Relaxed point defects in CaSrTiO4 (Pbcm)

Each is one defect in a periodic cell, named by the atoms that it adds and removes. Nearby atoms may have rearranged, and its site needn't be the most stable one. Unless it was free, the lattice is the bulk crystal's, which may come from another functional.

One interstitial Sr atom (Ca16O64Sr17Ti16, charge +2), relaxed in r2SCAN:
113
Lattice="0 -10.9955 0 12.1597 0 0 0 -5.4977 10.8897" pbc="T T T"
O 2.509 -9.604 0.036
O 2.739 -6.866 0.027
O 9.156 -6.817 0.037
O 2.841 -4.107 0.02
Sr 12.117 -9.629 0.055
O 9.183 -1.265 0.127
O 4.814 -10.954 1.247
O 4.923 -5.555 1.247
O 7.293 -8.386 1.316
Ca 10.94 -5.498 1.293
O 11.142 -2.757 1.271
Sr 4.748 -2.685 1.35
Ti 2.828 -10.982 1.363
Sr 7.352 -10.976 1.369
Sr 4.762 -8.262 1.366
Ti 9.278 -8.245 1.362
Sr 7.367 -5.522 1.366
Ti 2.98 -5.436 1.391
O 7.196 -2.799 1.392
Ti 9.144 -2.815 1.391
O 11.238 -7.942 1.5
Ca 1.227 -2.815 1.505
O 0.876 -11.132 1.671
O 1.022 -5.442 1.651
Ca 10.841 -11.495 1.793
Ca 1.312 -7.812 1.793
O 9.373 -9.767 2.601
O 9.288 -4.261 2.617
O 2.94 -12.355 2.734
O 2.93 -9.576 2.711
O 3.102 -4.074 2.714
O 9.147 -6.978 2.803
O 3.051 -6.82 2.786
O 9.167 -1.547 2.854
O 7.207 -10.905 3.987
O 7.204 -5.421 4.038
O 0.987 -2.961 3.977
Sr 4.745 -11.004 4.097
Ti 9.135 -10.981 4.123
Ca 1.219 -10.88 4.077
O 1.013 -8.264 4.081
O 4.954 -8.268 4.136
Ti 3.015 -8.238 4.141
Sr 7.376 -8.249 4.105
Ca 10.913 -8.112 4.139
Sr 4.789 -5.457 4.099
Ti 9.198 -5.517 4.083
Ca 1.216 -5.399 4.149
Sr 7.33 -2.786 4.094
Ti 2.917 -2.713 4.096
O 11.134 -11.247 4.189
O 11.119 -5.625 4.234
O 4.903 -2.647 4.191
Ca 10.907 -2.723 4.254
O 2.713 -12.358 5.449
O 9.246 -9.568 5.369
O 2.935 -6.859 5.445
O 9.214 -4.052 5.376
O 9.011 -12.31 5.502
O 2.949 -9.622 5.464
O 9.066 -6.815 5.506
O 2.956 -4.101 5.466
O 11.123 -13.494 6.727
O 4.899 -11.099 6.738
Ca 10.894 -11.029 6.673
O 11.131 -8.075 6.652
Ca 1.216 -13.857 6.845
Ti 9.11 -13.752 6.776
Sr 4.741 -13.724 6.832
Ti 2.902 -11.017 6.819
Sr 7.339 -10.942 6.841
Ca 1.217 -8.32 6.763
Sr 4.786 -8.282 6.825
Ti 9.224 -8.223 6.832
Ca 10.903 -5.61 6.76
O 1.005 -5.453 6.822
Ti 3.019 -5.491 6.777
O 4.955 -5.496 6.787
O 7.189 -13.864 6.889
O 0.975 -10.771 6.926
O 7.217 -8.336 6.859
Sr 7.388 -5.489 6.854
O 9.342 -9.657 8.102
O 3.012 -6.939 8.099
O 9.367 -4.152 8.106
O 2.897 -12.402 8.164
O 9.086 -12.352 8.169
O 3.085 -9.679 8.211
O 9.171 -6.914 8.237
O 2.949 -4.192 8.226
Ca 10.812 -13.352 9.139
Ca 1.308 -5.883 9.112
O 0.863 -13.712 9.243
O 1.006 -8.312 9.271
Ca 1.219 -10.903 9.4
O 7.193 -10.914 9.502
Ti 9.156 -10.942 9.523
Ti 2.962 -8.285 9.521
Sr 7.361 -8.221 9.539
O 11.243 -5.786 9.456
Sr 4.763 -5.482 9.547
Sr 7.365 -13.766 9.566
Ti 2.814 -13.746 9.561
Sr 4.747 -11.055 9.552
O 11.136 -11.063 9.614
O 4.917 -8.18 9.639
Ca 10.92 -8.219 9.602
Ti 9.289 -5.483 9.568
O 7.298 -5.366 9.583
O 4.812 -13.775 9.662
O 9.607 -14.988 10.766
O 9.172 -9.534 10.803
O 2.761 -6.849 10.855

One interstitial Ca atom (Ca17O64Sr16Ti16, charge +2), loosely relaxed in r2SCAN:
113
Lattice="0 -10.9955 0 12.1597 0 0 0 -5.4977 10.8897" pbc="T T T"
O 2.761 -6.923 0.042
O 2.748 -1.397 0.008
O 9.172 -1.352 0.043
O 4.832 -10.978 1.23
O 4.947 -5.594 1.242
Ti 2.825 -10.976 1.343
Sr 7.382 -10.975 1.35
O 7.346 -8.39 1.308
Ti 9.345 -8.256 1.333
O 11.307 -7.96 1.328
Ca 10.956 -5.522 1.26
Sr 4.772 -2.679 1.349
O 11.168 -2.698 1.251
Sr 4.808 -8.262 1.351
Ti 2.996 -5.456 1.376
Sr 7.402 -5.525 1.355
O 7.217 -2.829 1.408
Ti 9.172 -2.802 1.378
Ca 1.247 -2.869 1.494
O 0.866 -10.915 1.645
O 1.038 -5.428 1.628
Ca 10.839 -11.406 1.688
Ca 1.34 -7.893 1.771
O 2.879 -12.318 2.745
O 9.42 -9.667 2.691
O 3.005 -9.543 2.664
O 9.258 -6.902 2.712
O 9.373 -4.168 2.703
O 3.127 -4.057 2.665
O 3.056 -6.799 2.8
O 9.151 -1.459 2.778
O 7.227 -10.875 3.984
Ca 1.232 -10.843 4.048
O 7.259 -5.426 3.996
O 1 -3.008 3.951
Sr 4.771 -11.005 4.065
Ti 9.162 -10.991 4.11
O 1.044 -8.297 4.071
Ti 3.063 -8.243 4.122
O 4.999 -8.234 4.122
Sr 7.432 -8.245 4.054
Sr 4.828 -5.456 4.074
Ti 9.26 -5.514 4.068
Ca 1.26 -5.435 4.122
Sr 7.359 -2.797 4.069
Ti 2.917 -2.723 4.085
O 11.152 -11.249 4.179
Ca 10.943 -8.13 4.161
Ca 10.925 -2.707 4.208
O 4.914 -2.615 4.151
O 11.169 -5.663 4.272
O 9.023 -12.369 5.441
O 2.993 -9.654 5.416
O 9.259 -9.632 5.441
O 9.085 -6.872 5.441
O 2.993 -4.143 5.416
O 9.259 -4.111 5.441
O 2.717 -12.398 5.465
O 2.959 -6.901 5.466
O 11.168 -8.084 6.617
O 11.153 -13.492 6.706
O 4.916 -11.132 6.728
Ca 10.924 -11.037 6.675
Ca 10.948 -5.617 6.729
Ca 1.234 -13.897 6.842
Sr 4.768 -13.731 6.81
Ti 9.161 -13.747 6.771
Ti 2.923 -11.019 6.799
Sr 7.358 -10.947 6.813
Ca 1.26 -8.312 6.766
Sr 4.828 -8.279 6.806
Ti 9.258 -8.228 6.815
O 1.049 -5.46 6.821
Ti 3.066 -5.499 6.764
O 5.003 -5.512 6.751
Sr 7.432 -5.497 6.828
O 7.226 -13.863 6.897
O 1.002 -10.742 6.925
O 7.256 -8.316 6.886
O 9.15 -12.282 8.103
O 3.082 -6.91 8.128
O 9.418 -15.071 8.192
O 2.889 -12.385 8.181
O 3.128 -9.654 8.173
O 9.366 -9.574 8.18
O 9.256 -6.84 8.171
O 3.011 -4.16 8.165
Ca 1.352 -5.845 9.132
O 0.87 -13.803 9.242
Ca 10.839 -13.328 9.193
O 1.039 -8.316 9.246
Ca 1.244 -10.877 9.381
Ti 2.833 -13.759 9.543
Sr 7.381 -13.76 9.531
Sr 4.769 -11.053 9.535
O 7.214 -10.915 9.476
Ti 9.169 -10.939 9.504
Ti 2.999 -8.287 9.513
Sr 7.4 -8.216 9.528
Sr 4.803 -5.466 9.536
Ti 9.344 -5.485 9.549
O 11.165 -11.04 9.627
Ca 10.957 -8.217 9.616
O 11.309 -5.779 9.551
O 7.343 -5.352 9.575
O 4.837 -13.774 9.653
O 4.948 -8.167 9.652
O 2.509 -15.168 10.84
O 9.172 -12.389 10.839
Ca 0.011 -15.114 10.884
O 9.685 -15.118 10.886
O 2.868 -9.656 10.859
O 9.192 -9.62 10.886

One interstitial Ti atom (Ca16O64Sr16Ti17, charge +4), loosely relaxed in r2SCAN:
113
Lattice="0 -10.9955 0 12.1597 0 0 0 -5.4977 10.8897" pbc="T T T"
O 9.68 -9.631 0.004
O 9.308 -4.128 0
O 9.174 -1.367 0.041
O 2.784 -1.348 0.005
O 0.7 -10.463 1.138
O 11.313 -8.093 1.132
Ti 3.038 -10.985 1.349
O 7.324 -8.42 1.259
Ti 9.224 -8.263 1.346
O 4.936 -5.604 1.305
Ca 10.92 -5.572 1.282
Ca 1.25 -2.926 1.321
O 4.887 -11.152 1.408
Sr 7.384 -11.035 1.405
Sr 4.81 -8.211 1.407
Ti 2.96 -5.496 1.363
Sr 7.391 -5.502 1.355
O 1.004 -5.394 1.392
O 7.221 -2.884 1.351
Sr 4.778 -2.787 1.355
Ti 9.169 -2.809 1.378
O 11.166 -2.667 1.421
Ca 1.382 -8.095 1.608
Ca 10.847 -11.454 1.782
O 2.568 -12.315 2.693
O 9.383 -9.666 2.686
O 2.967 -9.622 2.698
O 9.275 -6.932 2.682
O 9.314 -4.187 2.702
O 3.001 -4.089 2.682
O 2.947 -6.832 2.752
O 9.063 -1.452 2.78
O 1.024 -8.353 4.043
O 4.956 -8.193 4.04
O 7.252 -5.464 4.032
Ti 2.861 -2.716 4.042
O 4.867 -2.593 4.021
O 11.152 -11.268 4.1
Sr 4.762 -11.011 4.133
Ti 9.147 -10.993 4.129
O 7.219 -10.84 4.069
Ti 2.997 -8.257 4.134
Sr 7.398 -8.229 4.11
Ca 1.252 -5.455 4.071
Sr 4.791 -5.496 4.052
Ti 9.261 -5.515 4.069
Sr 7.338 -2.811 4.062
Ca 1.229 -10.825 4.208
Ca 10.934 -8.153 4.185
O 11.17 -5.699 4.18
O 0.978 -3.063 4.195
Ca 10.915 -2.721 4.162
O 2.797 -12.372 5.442
O 9.052 -12.373 5.438
O 2.906 -6.875 5.441
O 9.12 -6.876 5.439
O 3.052 -4.135 5.425
O 9.309 -4.127 5.435
O 3.053 -9.615 5.454
O 9.309 -9.624 5.454
Ca 1.228 -13.918 6.68
Sr 4.761 -13.732 6.748
Ca 10.915 -11.022 6.727
O 0.98 -10.683 6.691
O 11.169 -8.048 6.707
Ca 10.935 -5.593 6.707
Ti 2.999 -5.49 6.747
O 7.219 -13.899 6.811
Ti 9.148 -13.747 6.756
O 11.151 -13.473 6.783
Ti 2.863 -11.031 6.84
Sr 7.338 -10.935 6.818
Ca 1.253 -8.291 6.814
Sr 4.791 -8.252 6.828
O 7.251 -8.282 6.848
Ti 9.257 -8.229 6.815
O 4.957 -5.555 6.837
Sr 7.398 -5.516 6.769
O 1.025 -5.396 6.838
O 4.868 -11.154 6.86
O 9.064 -12.288 8.097
O 2.952 -6.913 8.132
O 2.969 -15.12 8.18
O 9.378 -15.066 8.205
O 2.572 -12.426 8.191
O 3.004 -9.656 8.198
O 9.309 -9.552 8.186
O 9.269 -6.808 8.193
Ca 10.847 -13.281 9.105
Ca 1.386 -5.654 9.275
Ti 3.036 -13.759 9.534
Sr 7.383 -13.706 9.475
O 4.887 -13.591 9.476
O 11.166 -11.074 9.456
Sr 4.778 -10.961 9.528
O 7.22 -10.862 9.531
Ti 9.165 -10.936 9.505
O 1.006 -8.35 9.486
Ti 2.965 -8.251 9.519
Sr 7.391 -8.245 9.53
Sr 4.811 -5.534 9.472
Ti 9.222 -5.483 9.537
Ca 1.251 -10.818 9.559
Ca 10.921 -8.175 9.596
O 4.938 -8.143 9.579
O 7.322 -5.325 9.625
O 0.702 -14.281 9.732
O 11.312 -5.649 9.729
O 9.174 -12.386 10.833
O 3.079 -15.123 10.884
Ti 11.743 -15.121 10.88
O 2.783 -12.403 10.88
O 2.981 -9.624 10.884

O in place of one Sr atom (Ca16O65Sr15Ti16, charge +2), loosely relaxed in r2SCAN:
112
Lattice="0 -10.9955 0 12.1597 0 0 0 -5.4977 10.8897" pbc="T T T"
O 9.354 -9.584 0.049
O 9.204 -6.923 0.019
O 3.267 -4.198 0.047
O 9.44 -4.141 0.01
O 1.003 -10.887 1.175
Ca 1.383 -8.453 1.209
O 0.95 -5.131 1.16
Sr 7.355 -10.987 1.35
O 6.521 -7.898 1.322
Ti 2.701 -5.523 1.338
Sr 7.529 -5.425 1.329
O 7.234 -2.89 1.294
Ca 1.233 -2.693 1.286
O 4.92 -11.229 1.443
Ca 10.949 -11.143 1.404
Ti 3.02 -10.977 1.356
Ti 9.584 -8.208 1.384
O 5.063 -6.124 1.45
Sr 4.765 -2.691 1.38
Ti 9.23 -2.716 1.357
Ca 10.939 -5.44 1.464
O 11.156 -2.544 1.508
O 11.338 -8.021 1.572
O 5.248 -7.513 1.661
O 9.04 -12.342 2.695
O 9.157 -9.55 2.68
O 2.561 -6.883 2.718
O 9.055 -6.896 2.665
O 3.099 -4.23 2.705
O 9.285 -4.108 2.733
O 2.768 -1.427 2.692
O 2.879 -9.685 2.758
O 11.141 -11.154 3.856
O 11.16 -5.751 3.881
Ti 2.854 -8.25 4.027
O 4.923 -2.651 4.033
Ca 10.927 -2.626 4.012
Sr 4.765 -10.983 4.073
Ti 9.222 -10.966 4.075
Ca 1.231 -10.934 4.122
O 7.237 -10.855 4.133
Sr 7.352 -8.22 4.107
Ca 10.956 -8.154 4.15
Ti 9.255 -5.489 4.099
O 7.246 -5.427 4.113
O 0.996 -3.007 4.128
Ti 2.928 -2.766 4.055
Sr 7.372 -2.76 4.089
O 4.857 -8.158 4.197
Sr 4.748 -5.555 4.17
Ca 1.216 -5.396 4.218
O 0.978 -8.519 4.332
O 2.848 -12.386 5.405
O 9.222 -12.367 5.407
O 9.43 -9.621 5.447
O 2.842 -6.879 5.432
O 9.219 -6.884 5.432
O 3.049 -4.143 5.444
O 9.439 -4.143 5.441
O 3.075 -9.624 5.45
O 0.979 -10.771 6.64
O 7.259 -13.863 6.716
Sr 4.763 -13.752 6.74
O 7.253 -8.361 6.742
O 0.961 -5.313 6.655
Ca 1.253 -13.869 6.76
Ti 9.238 -13.739 6.787
O 4.902 -11.108 6.841
Ti 2.913 -11.037 6.802
Sr 7.378 -10.985 6.769
Ca 1.247 -8.36 6.753
Sr 4.758 -8.238 6.834
Ti 9.224 -8.245 6.82
Ti 2.898 -5.524 6.829
Sr 7.374 -5.481 6.798
O 11.177 -13.52 6.92
Ca 10.916 -11.089 6.854
O 4.904 -5.62 6.853
Ca 10.912 -5.601 6.923
O 11.167 -8.029 6.963
O 2.704 -12.407 8.118
O 9.064 -12.364 8.146
O 9.288 -15.102 8.17
O 2.945 -9.672 8.185
O 9.278 -9.622 8.181
O 2.727 -6.923 8.163
O 9.057 -6.852 8.169
O 2.929 -4.161 8.161
O 4.891 -13.625 9.274
Ca 10.962 -13.667 9.351
O 11.166 -11.245 9.366
O 4.934 -8.141 9.425
O 11.151 -5.688 9.426
Ti 3.003 -13.752 9.542
Sr 7.354 -13.719 9.489
Sr 4.774 -11.059 9.464
Ti 9.267 -10.999 9.52
Ca 1.23 -10.923 9.503
Ti 2.949 -8.273 9.544
Sr 7.378 -8.271 9.538
Ca 10.946 -8.135 9.468
Sr 4.779 -5.509 9.52
Ti 9.223 -5.471 9.535
O 0.992 -13.999 9.649
O 7.251 -10.91 9.613
Ca 1.25 -5.403 9.615
O 7.24 -5.339 9.616
O 1.022 -8.514 9.734
O 2.785 -12.329 10.826
O 3.094 -15.155 10.858
O 2.922 -6.903 10.877
O 9.192 -6.872 10.881

O in place of one Sr atom (Ca16O65Sr15Ti16, charge -2), loosely relaxed in r2SCAN:
112
Lattice="0 -10.9955 0 12.1597 0 0 0 -5.4977 10.8897" pbc="T T T"
O 9.303 -9.635 0.011
O 2.824 -4.117 0.003
O 9.274 -4.128 0.012
O 2.616 -1.411 0.029
O 9.033 -1.368 0.016
O 11.247 -8.006 1.11
O 11.174 -2.543 1.143
Ca 10.952 -5.611 1.243
O 4.848 -11.273 1.266
Ca 10.946 -11.12 1.282
O 4.894 -5.369 1.264
Ti 2.922 -10.965 1.367
Sr 7.299 -10.905 1.359
Ti 9.305 -8.265 1.392
Ti 2.983 -5.564 1.359
Sr 7.335 -5.563 1.37
Sr 4.746 -2.773 1.39
Ti 9.243 -2.757 1.377
Ca 1.3 -8.347 1.475
O 7.417 -8.35 1.503
Ca 1.226 -2.885 1.491
O 7.263 -2.886 1.462
O 0.982 -5.323 1.571
O 0.945 -10.813 1.679
O 9.253 -12.365 2.731
O 9.576 -9.622 2.746
O 9.342 -6.856 2.733
O 3.051 -4.117 2.748
O 9.487 -4.111 2.749
O 2.858 -12.385 2.756
O 3.106 -9.64 2.762
O 2.918 -6.823 2.78
O 0.992 -8.41 3.932
Ca 1.226 -10.851 4.033
O 7.249 -10.854 3.958
Sr 7.332 -8.248 4.033
Ca 1.244 -5.45 3.98
O 7.253 -5.403 3.961
O 0.95 -2.985 3.954
Sr 4.766 -11.01 4.065
Ti 9.263 -10.989 4.088
Ti 3.018 -8.257 4.053
Sr 4.774 -5.508 4.07
Ti 9.271 -5.497 4.088
Sr 7.383 -2.777 4.052
Ti 2.864 -2.749 4.07
O 4.937 -2.642 4.15
Ca 10.949 -8.13 4.202
Ca 10.913 -2.656 4.235
O 11.163 -11.241 4.353
O 4.91 -8.106 4.356
O 11.18 -5.695 4.365
O 9.012 -6.88 5.444
O 2.725 -12.373 5.452
O 9.01 -12.375 5.455
O 2.918 -9.618 5.451
O 9.235 -9.621 5.457
O 2.689 -6.863 5.488
O 2.928 -4.123 5.465
O 9.241 -4.128 5.464
O 11.155 -8.011 6.623
Sr 4.756 -13.734 6.705
O 11.149 -13.535 6.669
O 4.91 -11.094 6.715
O 4.918 -5.622 6.712
Ti 9.192 -13.75 6.833
Ca 10.908 -11.111 6.763
Ti 2.894 -11.008 6.816
Sr 7.359 -10.972 6.837
Ca 1.231 -8.365 6.83
Ti 9.224 -8.248 6.812
Ca 10.934 -5.58 6.76
Ti 2.911 -5.507 6.799
Sr 7.367 -5.491 6.834
O 7.231 -13.889 6.892
Ca 1.243 -13.829 6.926
O 0.951 -10.757 6.941
O 7.231 -8.361 6.942
Sr 4.747 -8.24 6.855
O 0.99 -5.231 7.05
O 3.192 -15.087 8.201
O 9.43 -15.114 8.191
O 9.18 -12.366 8.175
O 2.797 -12.347 8.157
O 3.063 -9.609 8.166
O 9.442 -9.616 8.171
O 9.223 -6.867 8.174
O 2.888 -6.845 8.206
O 5.028 -13.232 9.136
O 1.025 -13.923 9.342
O 0.931 -8.462 9.272
Ca 1.244 -10.935 9.438
Ca 1.229 -5.381 9.445
Ti 9.23 -10.993 9.539
O 7.245 -10.844 9.472
Ti 9.252 -5.497 9.544
O 7.235 -5.393 9.458
Ti 2.988 -13.761 9.585
Sr 7.365 -13.78 9.626
Ca 10.96 -13.631 9.615
Sr 4.758 -10.839 9.562
Sr 7.371 -8.254 9.553
Ti 2.809 -8.241 9.562
O 4.895 -8.166 9.635
Ca 10.905 -8.16 9.602
Sr 4.75 -5.595 9.562
O 11.173 -11.201 9.664
O 11.171 -5.734 9.701
O 4.899 -14.142 10.283
O 2.701 -15.21 10.883
O 9.08 -12.363 10.885
O 2.74 -12.331 10.857

O in place of one Sr atom (Ca16O65Sr15Ti16, charge -4), loosely relaxed in r2SCAN:
112
Lattice="0 -10.9955 0 12.1597 0 0 0 -5.4977 10.8897" pbc="T T T"
O 2.641 -6.849 0.008
O 2.839 -4.117 0.044
O 2.612 -1.415 0.044
O 9.065 -6.806 0.089
O 9.042 -1.299 0.109
O 11.216 -8.041 1.139
Ca 10.954 -5.65 1.247
O 11.2 -2.468 1.243
O 4.848 -11.273 1.268
Ca 10.941 -11.099 1.284
O 4.883 -5.417 1.313
Ti 2.897 -10.983 1.383
Sr 7.307 -10.915 1.367
Ti 9.257 -8.269 1.393
Ti 2.963 -5.564 1.381
Sr 7.339 -5.526 1.421
Sr 4.75 -2.792 1.398
Ti 9.28 -2.761 1.393
Ca 1.277 -8.355 1.478
O 7.365 -8.385 1.498
Ca 1.24 -2.882 1.523
O 7.271 -2.896 1.462
O 0.965 -5.284 1.608
O 0.941 -10.83 1.697
O 9.46 -4.241 2.644
O 9.517 -9.729 2.657
O 2.862 -12.39 2.772
O 3.086 -9.647 2.764
O 9.282 -6.976 2.813
O 2.892 -6.817 2.802
O 3.065 -4.113 2.765
O 9.252 -1.468 2.846
O 0.952 -8.41 3.837
O 7.231 -10.867 3.923
Sr 4.766 -10.988 4.009
Ca 1.217 -10.865 4.04
Ca 1.237 -5.44 4
O 7.247 -5.429 4.006
O 0.956 -2.979 3.961
Ti 9.213 -10.995 4.114
Ti 2.953 -8.26 4.082
Sr 7.311 -8.237 4.051
Sr 4.752 -5.526 4.107
Ti 9.302 -5.51 4.1
Ti 2.896 -2.755 4.118
Sr 7.39 -2.808 4.092
Ca 10.93 -8.202 4.178
O 4.925 -2.633 4.187
Ca 10.943 -2.59 4.247
O 11.195 -5.814 4.298
O 11.148 -11.173 4.384
O 4.867 -8.141 4.37
O 9.426 -4.079 5.334
O 9.181 -9.526 5.36
O 2.695 -12.39 5.485
O 8.991 -12.302 5.533
O 2.713 -9.59 5.458
O 2.661 -6.883 5.488
O 9.036 -6.824 5.528
O 2.915 -4.155 5.455
O 4.794 -10.82 6.449
O 7.349 -14.171 6.633
O 11.149 -8.074 6.632
O 11.155 -13.493 6.666
O 4.896 -5.643 6.739
Ca 10.915 -5.632 6.712
Ti 9.172 -13.777 6.84
Ca 10.912 -11.143 6.804
Ti 2.944 -11.002 6.811
Ti 9.211 -8.279 6.829
Ti 2.888 -5.508 6.822
Sr 4.839 -13.733 6.861
Sr 7.27 -10.971 6.901
Ca 1.221 -8.384 6.91
Sr 4.725 -8.247 6.869
Sr 7.349 -5.586 6.86
Ca 1.233 -13.819 6.967
O 7.215 -8.319 6.975
O 0.94 -5.292 7.001
O 0.956 -10.836 7.055
O 9.415 -9.723 8.088
O 9.468 -4.238 8.097
O 2.996 -12.375 8.197
O 6.082 -12.375 8.218
O 3.092 -9.639 8.212
O 2.859 -6.875 8.21
O 3.055 -4.142 8.17
O 9.106 -12.465 8.266
O 9.248 -6.966 8.263
O 0.93 -13.937 9.299
O 0.946 -8.495 9.306
Ca 1.243 -10.947 9.436
Ca 1.211 -5.365 9.414
Ti 9.26 -5.487 9.548
O 7.227 -5.423 9.468
Ti 2.981 -13.772 9.626
Sr 7.22 -13.754 9.647
Ca 10.916 -13.607 9.607
Sr 4.823 -11.061 9.582
Ti 9.183 -10.977 9.573
Ti 2.868 -8.267 9.59
Sr 7.363 -8.177 9.622
Ca 10.938 -8.156 9.625
Sr 4.712 -5.51 9.592
O 11.17 -11.224 9.685
O 4.88 -8.122 9.672
O 11.174 -5.757 9.744
O 4.761 -13.981 9.828
O 7.34 -10.611 9.753
O 9.293 -15.071 10.818
O 2.679 -15.228 10.887
O 9.437 -9.518 10.854

O in place of one Sr atom (Ca16O65Sr15Ti16, charge +1, atomic moments summing to 0.9 μB), loosely relaxed in r2SCAN:
112
Lattice="0 -10.9955 0 12.1597 0 0 0 -5.4977 10.8897" pbc="T T T"
O 9.352 -9.581 0.045
O 9.186 -6.92 0.023
O 3.266 -4.2 0.044
O 9.436 -4.143 0.011
O 1.003 -10.872 1.201
Ca 1.394 -8.45 1.238
O 0.947 -5.132 1.172
O 6.481 -7.898 1.298
Ti 2.697 -5.525 1.343
Sr 7.525 -5.42 1.333
O 7.231 -2.887 1.292
Ca 1.239 -2.693 1.293
O 4.931 -11.236 1.446
Ca 10.959 -11.145 1.401
Ti 3.027 -10.968 1.358
Sr 7.359 -10.996 1.35
Ti 9.577 -8.209 1.382
O 5.066 -6.128 1.426
Sr 4.757 -2.686 1.383
Ti 9.232 -2.718 1.358
Ca 10.945 -5.437 1.456
O 11.156 -2.541 1.502
O 11.331 -8.013 1.561
O 5.21 -7.516 1.557
O 9.041 -12.346 2.695
O 9.158 -9.553 2.678
O 2.583 -6.868 2.723
O 9.043 -6.897 2.662
O 3.112 -4.219 2.699
O 9.293 -4.112 2.729
O 2.767 -1.425 2.696
O 2.907 -9.684 2.762
O 11.144 -11.157 3.85
O 11.16 -5.754 3.869
Ti 2.927 -8.244 4.046
O 4.924 -2.647 4.043
Ca 10.935 -2.631 4.007
Sr 4.763 -10.981 4.087
Ti 9.227 -10.967 4.075
Ca 1.24 -10.887 4.121
O 7.244 -10.859 4.143
Sr 7.345 -8.222 4.118
Ca 10.973 -8.153 4.141
Ti 9.257 -5.495 4.1
O 7.253 -5.409 4.122
O 0.99 -3.029 4.103
Ti 2.917 -2.766 4.056
Sr 7.369 -2.767 4.089
O 4.879 -8.119 4.203
Sr 4.746 -5.561 4.174
Ca 1.223 -5.422 4.225
O 0.987 -8.494 4.302
O 2.828 -12.393 5.407
O 9.222 -12.368 5.407
O 9.443 -9.62 5.446
O 2.83 -6.871 5.446
O 9.222 -6.882 5.437
O 3.049 -4.141 5.445
O 9.449 -4.144 5.439
O 3.064 -9.64 5.456
O 7.263 -13.874 6.723
O 0.956 -10.792 6.68
Ca 1.255 -8.37 6.718
O 7.261 -8.368 6.739
O 0.949 -5.288 6.663
Ca 1.26 -13.866 6.763
Sr 4.751 -13.745 6.75
Ti 9.244 -13.743 6.785
Ti 2.893 -11.019 6.783
Sr 7.37 -10.987 6.775
Sr 4.743 -8.245 6.807
Ti 9.239 -8.247 6.818
Ti 2.884 -5.523 6.828
Sr 7.372 -5.489 6.797
O 11.177 -13.522 6.924
O 4.908 -11.131 6.853
Ca 10.917 -11.097 6.865
O 4.906 -5.618 6.855
Ca 10.92 -5.602 6.925
O 11.173 -8.021 6.976
O 2.711 -12.408 8.125
O 9.063 -12.367 8.145
O 9.294 -15.105 8.17
O 2.944 -9.668 8.184
O 9.292 -9.625 8.179
O 2.714 -6.921 8.167
O 9.06 -6.852 8.173
O 2.929 -4.161 8.169
O 4.892 -13.627 9.276
Ca 10.969 -13.666 9.361
O 11.159 -11.254 9.388
Sr 4.761 -11.064 9.442
O 4.928 -8.137 9.416
O 11.151 -5.69 9.439
Ti 2.992 -13.75 9.539
Sr 7.349 -13.725 9.48
Ti 9.258 -10.998 9.518
Ca 1.231 -10.93 9.489
Ti 2.944 -8.27 9.545
Sr 7.368 -8.277 9.528
Ca 10.954 -8.141 9.471
Sr 4.774 -5.507 9.512
Ti 9.224 -5.477 9.536
O 7.25 -10.907 9.608
Ca 1.255 -5.389 9.63
O 7.24 -5.341 9.614
O 0.986 -13.996 9.656
O 1.018 -8.527 9.746
O 2.776 -12.328 10.833
O 3.091 -15.161 10.86
O 2.913 -6.904 10.882
O 9.185 -6.875 10.883
